Relaxed structures: GaAs0.5Sb0.5/GaAs0.8125Sb0.1875 on InP(001)

Each layer is strained to the substrate's lattice, and an alloy is one quasirandom cell.

A superlattice of the two layers (As34Ga48Sb14), relaxed in r2SCAN:
96
Lattice="8.3226 0 0 0 8.3226 0 0 0 34.4195" pbc="T T T"
Ga 8.25 4.13 0.717
Ga 8.315 0.033 0.779
Ga 4.166 0.087 0.848
Ga 4.258 4.065 0.791
As 2.055 0.042 2.2
As 6.265 0.031 2.196
Sb 2.067 4.137 2.241
As 6.277 4.127 2.2
Ga 6.307 6.247 3.535
Ga 6.271 2.07 3.627
Ga 1.997 6.366 3.637
Ga 2.062 1.974 3.732
As 4.197 2.035 5.045
As 8.283 6.281 5.028
As 8.294 2.047 5.072
Sb 4.185 6.271 5.092
Ga 8.316 4.169 6.377
Ga 8.23 -0.001 6.485
Ga 4.163 4.031 6.483
Ga 4.273 0.115 6.593
Sb 2.056 0.033 8.027
As 6.285 0.045 8.007
Sb 2.044 4.121 8.016
Sb 6.274 4.135 8.013
Ga 6.244 6.364 9.429
Ga 6.347 1.977 9.543
Ga 2.086 6.237 9.548
Ga 1.96 2.077 9.661
Sb 4.192 2.049 11.078
As 8.275 2.036 11.082
Sb 4.205 6.281 11.074
Sb 8.285 6.268 11.066
Ga 8.207 4.05 12.498
Ga 8.315 0.094 12.613
Ga 4.295 4.164 12.604
Ga 4.161 0.004 12.717
As 2.044 0.04 14.048
As 6.273 0.028 14.048
Sb 2.055 4.142 13.988
As 6.287 4.13 14.046
Ga 6.356 6.247 15.387
Ga 1.955 6.332 15.441
Ga 2.088 2.014 15.535
Ga 6.242 2.073 15.48
As 4.175 2.062 16.903
As 8.313 2.067 16.866
Sb 4.168 6.254 16.855
As 8.305 6.258 16.909
Ga 8.301 0.035 18.28
Ga -0.001 4.127 18.253
Ga 4.159 4.079 18.332
Ga 4.179 0.076 18.363
As 2.055 0.032 19.676
As 6.266 0.033 19.709
As 2.055 4.127 19.672
As 6.265 4.128 19.673
Ga 1.998 6.241 20.999
Ga 6.324 6.235 21.01
Ga 2.062 2.079 21.107
Ga 6.257 2.087 21.117
As 0.002 6.239 22.448
As 0 2.083 22.487
As 4.158 2.083 22.504
Sb 4.158 6.239 22.491
Ga 0.001 4.162 23.844
Ga -0.001 8.322 23.84
Ga 4.16 0.086 23.968
Ga 4.159 4.074 23.972
As 2.029 0.014 25.281
As 6.291 0.013 25.281
As 2.029 4.147 25.28
As 6.291 4.147 25.282
Ga 1.985 6.239 26.648
Ga 1.968 2.082 26.667
Ga 6.354 2.081 26.67
Ga 6.335 6.241 26.653
As 0.003 2.084 28.132
Sb 4.158 2.083 28.136
As 0.002 6.24 28.127
Sb 4.157 6.238 28.131
Ga 0.007 0.015 29.513
Ga 0 4.147 29.527
Ga 4.16 4.164 29.706
Ga 4.152 8.318 29.694
As 2.029 0.008 30.994
As 6.292 0.01 30.952
As 2.03 4.152 30.996
As 6.291 4.152 30.991
Ga 6.359 6.264 32.315
Ga 2.061 2.081 32.401
Ga 6.262 2.059 32.368
Ga 1.96 6.24 32.351
As 4.179 2.064 33.766
As 8.306 2.067 33.771
Sb 4.176 6.252 33.769
As 8.304 6.255 33.816
